Relaxed structures: amorphous SiO2/HfO2 with an oxide layer of 75% Ca and 25% Tm

Each slab has the added oxide between SiO2 below and HfO2 above. Learned potentials melted, quenched and relaxed it. DFT then relaxed only its middle, for up to 12 steps.

A slab (Ca6Hf24O105Si24Tm2), relaxed in r2SCAN:
161
Lattice="10.5 0 0 0 10.5 0 0 0 29" pbc="T T F"
O 1.267 0.123 5.339
O 0.49 7.967 5.443
O 6.557 0.323 5.533
O 2.345 2.781 5.511
O 9.202 10.196 5.58
O 3.813 0.568 5.651
O 9.549 5.747 5.831
O 5.148 8.707 5.94
Si 0.176 9.542 5.911
Si 2.338 1.19 5.968
O 1.743 5.409 5.996
O 7.135 4.186 6.157
O 4.388 4.452 6.224
Si 0.481 6.482 6.229
Si 5.132 10.328 6.196
O 7.004 6.656 6.252
Si 2.765 4.144 6.366
Si 8.097 5.47 6.532
Si 7.849 10.387 6.464
Si 6.256 7.944 6.871
Si 5.749 4.013 7.047
O 7.51 8.94 7.135
O 0.181 9.492 7.525
O 1.971 1.234 7.552
O 5.652 2.505 7.601
O 7.8 0.941 7.726
O 5.297 0.058 7.822
O 0.517 6.892 7.803
O 2.685 3.723 7.936
O 8.501 5.274 8.108
O 5.387 7.601 8.202
Si 6.307 1.23 8.373
O 5.978 4.854 8.438
Si 0.326 8.301 8.593
Si 2.272 2.344 8.681
Si 7.367 5.144 9.232
O 9.225 8.205 9.21
O 3.564 1.708 9.492
Si 5.209 8.266 9.689
O 1.061 2.391 9.759
O 4.141 9.488 9.781
O 1.224 8.319 9.89
O 6.411 1.427 9.955
O 7.992 3.96 10.189
O 7.395 6.442 10.173
O 6.685 8.821 10.206
Si 8.091 7.927 10.32
Si 3.61 0.354 10.423
O 10.306 5.467 10.425
O 4.582 7.143 10.665
Si 9.382 4.33 10.916
O 2.109 0.221 10.972
Si 1.199 1.553 11.183
Si 5.974 1.599 11.518
Tm 0.592 7.158 11.579
O 4.593 0.708 11.681
O 10.335 1.106 11.848
O 8.79 8.143 11.771
O 5.634 3.151 11.857
Si 4 6.799 12.14
O 9.609 3.484 12.187
O 2.48 6.219 12.197
O 1.813 2.527 12.31
O 6.933 0.923 12.574
O 4.862 5.472 12.597
Ca 8.825 10.338 12.602
Si 5.866 4.275 13.011
O 7.381 4.771 13.03
O 9.733 5.987 13.067
Ca 2.962 4.102 13.239
O 4.14 8.011 13.178
O 0.474 8.316 13.494
Ca 5.596 9.71 13.547
Hf 0.051 2.38 13.676
Si 8.737 5.009 13.889
Hf 9.182 7.742 14.192
O 7.777 9.143 14.31
O 5.268 3.761 14.407
O 9.788 0.853 14.548
O 9.311 3.72 14.662
Ca 2.43 8.559 14.698
O 1.577 3.173 14.791
O 3.978 10.213 15.009
O 8.399 6.046 15.129
O 9.787 8.378 16.051
Ca 8.53 10.4 16.143
O 3.905 2.028 16.384
Si 3.978 0.366 16.477
Tm 5.661 3.627 16.546
Hf 2.131 3.093 16.682
Ca 9.079 4.524 16.774
O 1.821 7.667 16.895
O 2.689 4.912 16.979
O 7.589 2.824 17.121
Si 0.285 7.987 17.244
O 2.591 10.41 17.24
O 0.227 2.99 17.328
O 5.288 10.323 17.295
O 6.164 5.415 17.531
O 10.359 6.522 17.924
O 0.184 9.346 18.209
O 7.782 9.826 18.387
O 5.433 2.71 18.485
Hf 2.452 6.187 18.565
O 4.027 7.29 18.561
O 2.33 2.65 18.75
Hf 7.465 2.748 19.1
Hf 2.265 9.857 19.13
O 9.078 4.175 19.179
Hf 5.515 6.098 19.248
Hf 5.856 9.866 19.169
Hf 0.298 2.752 19.296
O 9.165 1.493 19.357
O 3.847 4.812 19.53
O 3.929 0.433 19.602
Hf 9.316 9.826 19.616
Hf 4.027 2.697 19.743
O 1.034 4.794 19.846
Hf 9.706 6.03 19.751
O 1.111 0.78 19.938
O 1.732 7.947 19.866
O 6.294 7.977 19.882
O 6.647 1.017 20.016
O 6.676 4.478 20.029
O 9.077 7.878 19.963
O 0.029 2.734 21.567
O 5.275 2.739 21.573
O 0.02 6.237 21.571
O 5.272 6.233 21.558
O 0.022 9.728 21.573
O 5.275 9.729 21.566
O 2.553 2.732 21.766
O 7.801 2.736 21.761
O 2.546 6.233 21.76
O 7.799 6.236 21.77
O 2.55 9.731 21.761
O 7.801 9.737 21.774
Hf 1.437 0.982 22.052
Hf 6.688 0.986 22.057
Hf 1.436 4.482 22.05
Hf 6.685 4.486 22.051
Hf 1.432 7.983 22.055
Hf 6.687 7.985 22.051
Hf 4.023 6.232 23.143
Hf 4.021 9.73 23.148
Hf 4.021 2.733 23.156
Hf 9.272 2.735 23.15
Hf 9.27 6.234 23.159
Hf 9.273 9.734 23.16
O 0.066 0.985 23.523
O 5.314 0.982 23.524
O 0.065 4.486 23.523
O 5.315 4.489 23.523
O 0.064 7.985 23.533
O 5.314 7.979 23.519
O 2.875 0.981 23.579
O 8.126 0.991 23.585
O 2.874 4.484 23.577
O 8.123 4.483 23.58
O 2.874 7.983 23.576
O 8.123 7.986 23.585

A slab (Ca6Hf24O105Si24Tm2), relaxed in r2SCAN:
161
Lattice="10.5 0 0 0 10.5 0 0 0 29" pbc="T T F"
O 7.506 3.908 5.246
O 5.923 6.235 5.436
O 10.264 2.8 5.523
Si 8.931 3.667 6.032
Si 6.281 4.722 6.007
O 4.933 3.802 6.079
O 3.517 6.931 6.064
O 5.306 8.948 6.077
O 1.143 0.468 6.153
O 2.437 2.69 6.16
O 9.44 5.187 6.342
Si 5.055 7.336 6.301
O 4.754 1.205 6.371
Si 0.943 2.064 6.439
O 1.452 8.335 6.559
Si 3.985 2.627 6.708
O 1.377 5.684 6.884
Si 4.836 10.209 7.036
Si 2.263 7.018 7.068
Si 1.723 9.815 7.138
O 8.547 2.899 7.415
O 6.855 5.044 7.496
O 3.308 9.922 7.463
Si 10.419 5.594 7.563
O 5.298 7.05 7.888
O 0.447 2.175 8.008
O 3.798 2.827 8.312
O 10.167 6.987 8.339
O 5.816 10.239 8.342
Si 6.586 6.3 8.48
O 7.691 7.498 8.546
Si 9.658 3 8.593
O 2.628 7.058 8.648
O 1.031 9.946 8.56
O 10.247 4.505 8.745
O 6.163 2.081 9.531
Si 9.062 7.4 9.471
Si 4.586 2.546 9.672
Si 5.69 0.499 9.762
O 6.01 5.692 9.905
O 9.241 2.264 9.963
O 9.563 8.871 9.954
Si 0.561 9.468 10.012
O 4.147 1.052 10.204
Si 2.978 7.593 10.152
O 1.632 8.389 10.633
O 4.227 8.56 10.602
O 4.292 3.735 10.724
O 8.84 6.427 10.683
O 3.439 6.182 10.832
O 0.431 0.312 10.911
Si 4.788 5.311 10.909
O 6.258 10.094 10.945
Si 9.794 1.424 11.245
Si 5.257 9.088 11.785
O 8.615 0.826 12.154
O 0.143 2.497 12.16
O 5.509 5.351 12.351
Ca 7.614 6.359 12.416
O 6.096 8.039 12.624
Ca 3.053 2.772 12.87
O 4.484 10.059 12.869
O 3.117 4.935 13.414
Si 10.307 2.822 13.709
O 9.069 3.868 13.804
Si 4.682 4.987 13.782
O 5.086 3.409 13.97
Hf 8.254 0.403 14.092
O 2.639 8.851 14.252
Si 3.673 10.11 14.264
O 2.953 1.048 14.395
O 1.232 3.19 14.353
O 9.909 1.5 14.613
O 8.255 6.173 14.642
O 8.003 9.134 14.792
O 6.808 1.275 14.889
O 5.081 6.018 14.916
Ca 5.983 8.007 15.017
Si 8.722 4.728 15.171
Ca 1.941 5.135 15.309
O 0.94 7.145 15.315
Si 1.692 8.524 15.536
O 4.525 9.839 15.625
O 0.646 9.777 15.713
Tm 1.372 1.486 15.781
Tm 5.692 2.724 15.845
Ca 9.36 7.707 15.789
O 7.451 4.127 16.047
O 10.07 4.639 16.086
O 3.712 3.705 16.41
O 2.495 8.444 16.993
O 1.108 2.847 17.479
O 2.346 0.625 17.629
O 5.548 0.818 17.735
O 5.782 8.714 17.685
Hf 3.941 9.804 17.667
O 8.879 0.83 17.824
O 5.514 6.056 17.814
O 8.983 6.146 17.788
O 8.814 8.725 17.768
O 2.024 5.59 17.882
Ca 0.24 9.923 17.922
Hf 7.288 4.971 17.967
Hf 3.955 4.679 18.054
O 5.863 3.503 18.222
Hf 0.096 4.543 18.164
Hf 7.319 10.006 18.229
O 8.68 3.668 18.6
Hf 1.941 1.943 19.243
O 3.716 8.441 19.244
O 3.584 3.163 19.331
Hf 2.061 7.146 19.3
O 0.441 8.303 19.334
Hf 5.302 1.925 19.403
Hf 9.204 1.948 19.43
Hf 5.538 7.418 19.353
Hf 9.071 7.425 19.364
O 0.371 3.215 19.741
O 3.784 0.64 19.79
O 0.325 0.677 19.809
O 7.231 0.952 19.817
O 0.225 5.891 19.795
O 3.827 5.971 19.835
O 7.255 5.991 19.792
O 7.272 8.622 19.752
O 2.026 1.858 21.486
O 5.526 1.862 21.486
O 9.027 1.857 21.488
O 2.025 7.106 21.471
O 5.522 7.11 21.47
O 9.028 7.106 21.474
O 2.026 4.576 21.671
O 5.527 4.581 21.673
O 9.029 4.576 21.669
O 2.025 9.831 21.678
O 5.527 9.835 21.681
O 9.025 9.83 21.677
Hf 0.276 0.445 21.969
Hf 3.776 0.445 21.969
Hf 7.277 0.446 21.971
Hf 0.278 5.693 21.952
Hf 3.775 5.692 21.952
Hf 7.279 5.692 21.95
Hf 2.026 3.108 23.069
Hf 5.527 3.11 23.068
Hf 9.028 3.11 23.068
Hf 2.025 8.352 23.06
Hf 5.525 8.352 23.06
Hf 9.025 8.354 23.061
O 0.279 1.811 23.445
O 3.777 1.81 23.444
O 7.277 1.813 23.445
O 0.279 7.056 23.429
O 3.774 7.055 23.428
O 7.274 7.058 23.424
O 0.276 4.255 23.487
O 3.775 4.253 23.485
O 7.279 4.255 23.483
O 0.274 9.498 23.491
O 3.774 9.496 23.489
O 7.276 9.498 23.493

A slab (Ca6Hf24O105Si24Tm2), relaxed in r2SCAN:
161
Lattice="10.5 0 0 0 10.5 0 0 0 29" pbc="T T F"
O 0.204 5.249 5.335
O 2.096 7.242 5.468
O 9.776 2.42 5.59
O 7.091 1.838 5.736
O 10 7.893 5.691
O 7.37 8.236 5.673
O 4.869 7.239 5.804
O 8.949 10.359 5.799
Si 0.604 6.722 5.956
Si 8.625 1.405 6.222
Si 10.411 3.842 6.172
O 4.255 3.054 6.34
Si 3.409 7.758 6.313
Si 8.78 8.806 6.272
O 3.461 9.398 6.338
Si 6.324 7.329 6.526
Si 5.748 2.313 6.623
O 7.015 5.874 6.715
O 1.421 3.504 6.755
O 5.224 0.851 7.144
O 9.135 4.276 7.085
O 2.651 1.291 7.331
Si 2.862 2.906 7.262
Si 3.783 0.12 7.369
O 6.499 3.457 7.495
Si 7.624 4.631 7.539
O 0.657 6.54 7.573
O 3.221 7.095 7.791
O 8.755 1.414 7.865
O 8.639 8.682 7.92
O 6.136 8.044 7.99
Si 1.826 6.92 8.614
O 3.176 3.6 8.72
O 3.758 9.966 8.83
Si 7.291 8.768 8.88
O 7.843 4.937 9.103
O 7.026 10.352 9.127
Si 7.996 1.161 9.279
O 1.681 8.319 9.427
O 2.002 5.723 9.696
O 7.22 2.46 9.888
Si 2.802 9.383 9.948
Si 2.761 4.306 10.13
O 7.451 8.021 10.287
O 9.137 0.785 10.358
Si 7.671 3.976 10.435
O 1.98 0.092 10.626
O 1.793 3.341 11.022
O 4.036 4.559 11.018
O 3.849 8.754 11.029
O 9.115 3.728 11.163
Ca 5.168 6.359 11.225
O 6.721 4.625 11.544
Si 9.014 0.37 11.909
Si 7.647 8.252 11.929
Si 1.348 0.008 12.104
O 10.335 9.949 12.142
O 7.78 9.878 12.185
O 8.848 7.371 12.53
Si 1.725 3.017 12.623
O 6.349 7.619 12.595
Si 9.343 3.341 12.72
Si 3.698 8.903 12.681
O 1.406 1.42 12.791
O 9.044 1.696 12.86
O 2.082 9.29 12.883
O 3.623 7.315 13.019
Ca 5.029 3.347 13.062
O 0.367 3.767 13.124
Ca 0.288 7.807 13.492
O 4.54 9.92 13.505
O 2.924 3.294 13.603
O 5.178 5.429 13.679
O 8.543 4.154 13.821
Tm 7.374 5.963 13.82
Si 4.181 6.504 14.331
O 10.003 9.51 14.956
O 2.786 6.086 15.062
O 9.89 6.545 15.132
O 5.058 2.524 15.426
O 4.907 7.386 15.44
O 7.332 7.313 15.5
O 0.375 2.367 15.562
Tm 10.103 4.422 15.713
Ca 4.622 9.741 15.712
Hf 9.604 0.862 15.797
O 8.09 2.13 15.782
O 6.844 4.793 15.792
Ca 2.722 2.378 15.884
Hf 9.028 8.13 16.111
O 2.593 0.011 16.422
Hf 6.528 2.943 16.574
Si 2.744 6.025 16.71
O 8.009 9.935 16.672
O 1.553 4.927 16.853
Hf 6.251 6.39 16.942
O 4.243 5.426 17.221
O 2.591 7.542 17.406
O 0.016 0.514 17.574
O 5.503 0.693 17.625
O 10.451 8.165 17.563
O 9.372 4.412 17.732
Hf 1.555 9.504 17.721
O 5.308 8.148 17.802
O 7.878 7.434 18.024
Hf 6.693 9.582 18.229
O 6.513 4.401 18.301
O 3.226 2.762 18.505
O 7.988 2.056 18.667
Ca 1.125 4.471 18.999
O 2.971 9.676 19.096
Hf 4.225 1.011 19.185
Hf 4.477 4.423 19.187
Hf 9.482 0.829 19.302
Hf 8.419 3.877 19.265
Hf 3.891 7.644 19.256
Hf 9.444 7.911 19.299
O 2.923 5.837 19.393
O 8.212 9.707 19.485
O 0.232 9.594 19.735
O 5.344 2.604 19.843
O 10.295 2.688 19.773
O 10.324 6.196 19.793
O 5.381 6.265 19.761
O 5.413 9.802 19.825
O 4.07 0.902 21.402
O 9.322 0.903 21.401
O 4.07 4.402 21.404
O 9.321 4.401 21.398
O 4.071 7.901 21.4
O 9.32 7.908 21.4
O 1.35 0.906 21.595
O 6.6 0.9 21.601
O 1.349 4.405 21.597
O 6.597 4.399 21.597
O 1.348 7.907 21.593
O 6.598 7.903 21.599
Hf 5.484 2.649 21.887
Hf 0.235 2.655 21.884
Hf 0.235 6.157 21.881
Hf 5.485 6.151 21.886
Hf 0.232 9.657 21.882
Hf 5.484 9.652 21.887
Hf 2.818 0.903 22.987
Hf 8.072 0.901 22.989
Hf 2.821 4.404 22.988
Hf 8.072 4.401 22.984
Hf 2.818 7.905 22.984
Hf 8.071 7.904 22.987
O 1.673 2.656 23.413
O 4.115 2.652 23.361
O 6.925 2.652 23.414
O 9.366 2.655 23.357
O 1.675 6.157 23.408
O 4.117 6.156 23.36
O 6.927 6.151 23.409
O 9.367 6.156 23.354
O 1.668 9.656 23.412
O 4.109 9.652 23.354
O 6.92 9.652 23.419
O 9.363 9.657 23.356

A slab (Ca6Hf24O105Si24Tm2), relaxed in r2SCAN:
161
Lattice="10.5 0 0 0 10.5 0 0 0 29" pbc="T T F"
O 7.592 0.254 5.379
O 5.003 0.852 5.369
O 8.409 8.034 5.384
O 10.147 10.115 5.605
O 2.281 0.068 5.655
O 4.732 4.597 5.819
O 7.334 5.437 5.756
O 6.743 2.852 5.924
Si 8.635 9.6 5.906
Si 6.46 1.243 6.039
O 3.147 2.494 6.122
O 2.041 4.934 6.092
Si 3.574 0.929 6.167
O 9.927 5.965 6.189
Si 8.407 6.592 6.214
Si 6.264 4.363 6.374
Si 3.355 4.049 6.507
Si 0.918 10.482 6.553
Si 0.693 5.272 6.96
O 0.814 1.424 7.276
O 8.428 9.501 7.516
O 3.861 0.274 7.643
O 6.341 0.931 7.631
O 0.218 3.897 7.625
O 7.872 6.981 7.706
O 5.873 8.886 7.822
O 0.94 9.397 7.757
O 6.105 4.55 8.006
O 3.555 4.084 8.133
O 1.153 6.205 8.188
Si 7.405 8.448 8.211
Si 5.293 10.36 8.284
Si 0.314 2.493 8.366
Si 1.393 7.874 8.641
O 9.287 2.164 8.759
Si 4.897 4.13 9.046
O 2.942 7.626 9.11
O 1.291 2.642 9.644
O 5.137 2.734 9.799
O 7.605 8.384 9.822
O 5.136 10.419 9.895
O 0.595 8.249 10.016
Si 8.995 1.345 10.123
O 4.401 5.266 10.116
O 5.216 7.641 10.133
O 9.464 10.308 10.053
O 7.443 1.454 10.313
Si 3.834 6.846 10.274
O 1.408 0.302 10.771
Si 0.249 9.64 10.784
Si 6.273 2.365 10.895
Si 6.562 7.885 10.948
Si 1.062 1.887 11.061
O 6.856 3.806 11.303
O 9.909 1.982 11.354
Si 5.157 10.348 11.533
O 6.99 6.509 11.685
O 3.245 6.842 11.745
O 5.68 1.354 12.016
O 6.217 9.134 11.964
O 1.803 2.537 12.302
Si 7.091 5.025 12.348
O 10.452 9.452 12.367
O 3.814 10.142 12.363
Ca 3.359 4.693 12.742
O 8.661 4.812 12.794
O 9.23 7.401 13.299
O 6.028 4.838 13.521
Ca 3.598 8.207 13.636
O 4.165 2.898 13.733
Si 10.244 8.61 13.726
Tm 2.925 1.248 13.767
O 0.475 5.39 13.795
Si 9.376 5.857 13.854
Ca 10.022 2.926 14.013
O 1.205 7.925 14.103
O 2.985 6.088 14.475
Si 1.459 6.376 14.745
O 7.753 2.429 14.83
Hf 5.847 3.105 14.771
O 9.727 9.411 14.994
O 3.018 9.956 15.04
O 1.338 1.87 15.055
O 8.791 5.666 15.316
O 5.052 1.53 16.018
O 5.452 8.674 16.136
Ca 7.703 8.831 16.094
O 10.174 3.542 16.186
O 0.863 6.426 16.219
O 5.587 4.095 16.389
Ca 1.139 9.592 16.476
Hf 4.281 10.193 16.57
Tm 8.33 2.26 16.874
Hf 1.214 2.496 16.94
Hf 9.76 5.53 17.154
O 7.689 0.182 17.428
O 2.521 0.766 17.388
O 10.192 1.127 17.433
O 8.442 7.179 17.429
O 2.914 3.575 17.561
O 2.979 8.421 17.625
O 8.272 4.265 17.732
Hf 4.906 2.982 17.883
Ca 5.027 7.128 17.93
O 4.841 0.461 18.523
O 0.584 4.619 18.459
O 6.694 2.263 18.611
O 5.585 4.62 18.938
O 0.099 7.523 18.871
O 6.634 8.614 18.916
Hf 6.807 0.104 19.126
O 1.249 2.172 19.314
Hf 8.573 7.741 19.29
Hf 2.003 7.967 19.34
O 1.109 9.939 19.29
Hf 2.883 0.664 19.376
Hf 10.192 0.882 19.427
Hf 2.199 4.205 19.392
Hf 7.417 4.075 19.46
O 2.999 6.092 19.689
O 8.86 2.376 19.94
O 3.695 2.559 19.874
O 8.818 9.765 19.891
O 8.481 5.865 19.952
O 3.466 9.337 20.041
O 2.174 0.716 21.562
O 7.422 0.72 21.575
O 2.179 4.221 21.562
O 7.427 4.225 21.573
O 2.176 7.725 21.566
O 7.423 7.727 21.578
O 4.703 0.718 21.768
O 9.95 0.718 21.771
O 4.707 4.22 21.763
O 9.954 4.222 21.767
O 4.706 7.721 21.76
O 9.952 7.722 21.767
Hf 3.594 2.469 22.045
Hf 3.592 5.97 22.044
Hf 3.589 9.469 22.047
Hf 8.842 2.47 22.056
Hf 8.84 5.971 22.059
Hf 8.836 9.47 22.061
Hf 0.932 4.218 23.15
Hf 0.93 0.716 23.151
Hf 6.176 0.718 23.16
Hf 6.177 4.219 23.156
Hf 0.927 7.719 23.152
Hf 6.171 7.72 23.16
O 2.225 2.467 23.515
O 7.472 2.472 23.527
O 2.225 5.966 23.519
O 7.472 5.967 23.534
O 2.225 9.472 23.526
O 7.472 9.474 23.539
O 5.03 2.471 23.579
O 10.285 2.47 23.579
O 5.029 5.972 23.576
O 10.284 5.972 23.581
O 5.028 9.466 23.579
O 10.283 9.467 23.583

A slab (Ca6Hf24O105Si24Tm2), relaxed in r2SCAN:
161
Lattice="10.5 0 0 0 10.5 0 0 0 29" pbc="T T F"
O 1.678 7.81 5.278
O 2.26 10.498 5.511
O 1.025 2.388 5.721
O 9.948 6.637 5.743
O 1.518 5.007 5.776
O 4.038 8.484 5.93
O 7.526 5.428 6.049
Si 2.509 8.99 6.036
Si 1.042 6.544 6.06
Si 2.102 1.363 6.386
O 3.497 2.172 6.376
O 5.216 6.1 6.411
O 5.687 0.768 6.536
O 5.747 3.474 6.451
Si 0.705 3.779 6.496
O 9.637 4.157 6.469
Si 9.001 5.64 6.598
Si 6.244 4.941 6.897
Si 4.938 7.596 6.939
Si 4.978 2.168 6.991
O 6.199 8.6 7.211
O 2.074 9.091 7.589
O 1.365 6.654 7.659
Si 6.011 10.142 7.677
O 1.629 1.094 7.935
O 0.963 3.523 8.098
O 8.922 6.267 8.09
O 7.383 0.137 8.345
O 4.189 7.248 8.307
O 9.574 1.588 8.394
O 6.573 4.87 8.504
O 4.911 2.234 8.634
Si 1.471 7.997 8.584
Si 0.591 2.062 8.738
O 4.709 10.22 8.703
O 10.448 8.305 9.011
Si 8.236 1.189 9.213
Si 9.175 7.32 9.327
O 7.232 2.333 9.563
Si 6.835 3.854 9.756
O 7.994 8.353 9.783
Si 3.891 7.339 9.894
O 2.287 7.66 9.934
Ca 3.265 2.614 10.034
O 1.024 2.07 10.264
Si 4.973 10.033 10.314
O 8.252 4.332 10.403
O 8.786 0.393 10.509
O 4.512 6.039 10.557
O 9.47 6.551 10.748
O 4.525 8.547 10.749
O 5.684 3.923 10.926
Si 7.979 9.504 10.974
O 6.446 10.091 10.965
O 4.028 0.615 11.079
Si 8.544 5.441 11.52
Si 5.453 5.348 11.738
O 7.018 5.961 11.934
O 8.741 9.225 12.32
Ca 0.514 8.807 12.438
Ca 9.359 1.428 12.573
Si 3.973 0.851 12.726
O 9.449 4.781 12.674
O 2.671 1.821 12.902
O 4.601 5.458 13.043
O 2.268 7.563 13.006
O 5.337 1.6 13.08
O 3.768 9.997 13.528
Ca 4.481 7.69 13.693
O 0.556 0.326 13.753
O 0.43 2.858 13.778
Si 10.406 4.417 13.986
O 1.259 5.309 14.012
Si 1.504 1.619 14.072
O 7.836 1.661 14.05
Si 6.314 2.033 14.347
Si 1.515 6.933 14.285
O 0.142 7.789 14.447
O 6.05 3.604 14.608
O 9.491 4.575 15.263
Ca 4.125 4.831 15.288
O 5.882 6.245 15.433
O 5.608 8.842 15.361
O 2.292 1.568 15.488
O 2.557 6.953 15.52
Tm 7.462 4.794 15.627
Ca 9.881 9.618 15.601
O 5.657 1.315 15.67
Tm 4.139 10.286 15.664
Hf 5.854 7.628 16.875
O 7.905 8.566 17.126
O 4.047 3.335 17.227
O 3.818 8.714 17.188
O 0.146 0.596 17.259
O 7.521 3.329 17.262
O 0.489 8.498 17.313
O 7.685 6.035 17.431
O 7.6 0.814 17.533
O 0.549 3.135 17.465
O 0.545 5.998 17.533
O 4.111 6.14 17.474
O 4.037 0.787 17.594
Hf 5.824 1.992 17.72
Hf 2.336 2.152 17.674
Hf 2.302 7.254 17.67
Hf 9.267 2.074 17.852
Hf 9.368 7.253 17.899
O 5.829 8.754 18.774
Hf 4.134 4.748 18.945
Hf 7.561 9.837 18.912
Hf 0.535 9.905 18.918
Hf 0.587 4.594 18.978
Hf 7.47 4.708 19.015
Hf 4.051 9.797 18.986
O 2.382 3.533 19.146
O 5.8 3.453 19.123
O 9.252 3.531 19.222
O 2.276 8.735 19.159
O 2.152 0.811 19.284
O 9.309 8.731 19.278
O 5.818 0.728 19.398
O 9.337 0.796 19.445
O 2.332 6.027 19.39
O 5.843 5.936 19.488
O 9.292 6.013 19.473
O 0.555 4.854 21.096
O 4.053 4.853 21.092
O 7.555 4.853 21.094
O 0.555 10.108 21.08
O 4.054 10.103 21.081
O 7.552 10.105 21.082
O 0.554 2.134 21.277
O 4.053 2.129 21.276
O 7.554 2.13 21.279
O 0.555 7.38 21.276
O 4.054 7.377 21.287
O 7.555 7.377 21.285
Hf 2.303 1.015 21.563
Hf 5.802 1.013 21.562
Hf 9.304 1.016 21.562
Hf 2.303 6.263 21.576
Hf 5.804 6.263 21.577
Hf 9.305 6.262 21.578
Hf 0.554 3.596 22.675
Hf 4.054 3.595 22.672
Hf 7.554 3.595 22.674
Hf 0.555 8.85 22.663
Hf 4.054 8.851 22.668
Hf 7.555 8.852 22.668
O 2.305 4.889 23.048
O 5.803 4.888 23.047
O 9.303 4.888 23.05
O 2.303 10.141 23.034
O 5.802 10.142 23.035
O 9.3 10.141 23.031
O 2.304 2.446 23.094
O 5.802 2.446 23.092
O 9.304 2.446 23.096
O 2.299 7.701 23.098
O 5.804 7.702 23.101
O 9.308 7.702 23.098

A slab (Ca6Hf24O105Si24Tm2), relaxed in r2SCAN:
161
Lattice="10.5 0 0 0 10.5 0 0 0 29" pbc="T T F"
O 0.426 2.668 5.302
O 3.056 2.138 5.424
O 5.72 2.302 5.367
O 8.345 2.953 5.455
O 6.562 4.777 5.933
Si 6.883 3.196 6.062
Si 4.426 1.811 6.215
Si 9.728 3.36 6.163
Si 1.737 2.535 6.258
O 10.031 4.957 6.288
O 4.343 6.039 6.257
O 3.531 8.483 6.335
O 1.696 6.511 6.436
O 4.562 0.267 6.591
Si 3.181 6.99 6.837
O 1.871 3.975 7.026
Si 5.746 5.693 6.982
Si 0.891 5.282 7.128
O 1.403 1.349 7.334
O 6.633 6.939 7.47
Si 4.098 9.515 7.458
O 4.299 2.592 7.638
O 6.863 2.815 7.657
O 9.836 2.84 7.717
O 9.449 0.381 8.192
Si 0.095 1.511 8.29
O 5.412 4.876 8.343
O 5.341 8.984 8.347
Si 5.512 3.273 8.457
O 3.284 7.019 8.472
O 7.892 8.933 8.519
O 2.936 9.624 8.61
O 0.522 5.616 8.666
Si 6.588 8.017 8.674
Si 8.552 10.181 9.272
Si 2.799 8.201 9.487
O 7.316 0.603 9.789
O 0.581 1.663 9.836
O 1.286 7.877 9.904
O 5.307 2.978 10.002
O 6.211 7.166 10.021
Si 0.33 6.524 10.112
O 2.554 3.321 10.253
O 9.317 7.213 10.455
O 9.526 9.785 10.506
Si 4.053 3.691 10.75
O 3.82 7.954 10.793
Si 1.703 2.063 10.92
O 4.197 5.297 10.875
Si 4.988 6.749 11.019
Si 6.903 0.37 11.335
O 2.803 0.888 11.271
O 0.754 5.736 11.443
Si 8.996 8.551 11.44
O 5.28 0.379 11.609
O 7.4 9.31 11.681
O 7.444 1.669 12.101
O 4.156 2.919 12.153
Si 4.044 1.29 12.275
O 1.107 2.43 12.382
O 5.433 6.796 12.55
O 9.588 8.255 12.861
Ca 4.912 8.971 12.932
O 7.983 4.217 12.983
Ca 2.268 5.34 13.034
Si 7.347 2.799 13.279
Ca 9.614 5.86 13.491
O 3.962 0.915 13.815
O 5.887 3.057 13.923
Si 1.22 2.728 14.008
O 0.229 3.997 14.223
O 2.7 3.341 14.339
Ca 6.39 5.379 14.362
O 7.982 1.834 14.503
O 6.389 9.774 14.472
O 1.482 6.706 14.551
O 3.812 8.106 14.678
Ca 9.915 8.915 15.03
O 0.749 1.624 15.087
Si 7.106 0.557 15.153
O 8.587 7.15 15.233
Hf 4.376 2.629 15.252
Si 2.368 7.761 15.403
O 8.282 4.592 15.735
O 1.551 9.101 15.701
O 4.84 4.485 15.809
Tm 9.603 3.005 15.857
O 5.872 1.186 16.045
O 8.385 10.475 15.956
Tm 5.273 8.692 16.113
O 6.182 6.829 16.421
Hf 8.295 6.191 16.877
O 2.874 7.033 16.858
Ca 1.604 0.441 17.072
O 3.708 1.978 17.167
O 0.149 4.205 17.413
O 10.253 6.824 17.536
O 3.767 9.703 17.488
Hf 4.947 5.543 17.568
O 6.597 9.585 17.703
O 10.162 9.569 17.672
O 9.633 1.847 17.798
O 3.134 4.579 17.769
Hf 8.506 0.209 17.939
O 6.763 4.777 17.857
Hf 1.461 5.744 17.861
Hf 5.136 0.718 18.075
O 7.056 1.62 18.391
O 8.195 7.242 18.83
O 4.924 7.302 18.798
O 1.563 1.991 19.03
Hf 10.408 3.171 19.146
Hf 10.262 8.237 19.09
Hf 3.178 8.57 19.142
Hf 3.181 3.114 19.151
Hf 6.679 3.383 19.268
O 1.617 7.185 19.261
Hf 6.627 8.316 19.285
O 4.867 2.041 19.514
O 4.943 4.556 19.621
O 1.536 9.649 19.606
O 8.556 4.05 19.691
O 1.428 4.536 19.667
O 8.453 9.67 19.696
O 4.951 9.768 19.723
O 3.23 3.274 21.322
O 6.738 3.272 21.326
O 10.228 3.274 21.325
O 3.229 8.526 21.315
O 6.733 8.521 21.317
O 10.227 8.525 21.314
O 6.731 0.549 21.506
O 3.232 0.552 21.511
O 10.227 0.552 21.509
O 3.227 5.798 21.518
O 6.73 5.798 21.518
O 10.226 5.799 21.517
Hf 1.475 4.685 21.808
Hf 4.978 4.686 21.809
Hf 8.478 4.681 21.812
Hf 1.478 9.938 21.795
Hf 4.98 9.935 21.799
Hf 8.479 9.932 21.795
Hf 3.231 2.021 22.904
Hf 6.731 2.014 22.904
Hf 10.228 2.017 22.905
Hf 3.226 7.274 22.901
Hf 6.729 7.271 22.904
Hf 10.227 7.273 22.901
O 1.478 0.87 23.324
O 4.983 0.87 23.327
O 8.477 0.865 23.325
O 1.48 3.312 23.279
O 4.978 3.312 23.279
O 8.479 3.309 23.287
O 1.475 6.124 23.332
O 4.978 6.126 23.331
O 8.476 6.122 23.334
O 1.475 8.565 23.267
O 4.974 8.566 23.273
O 8.478 8.564 23.273
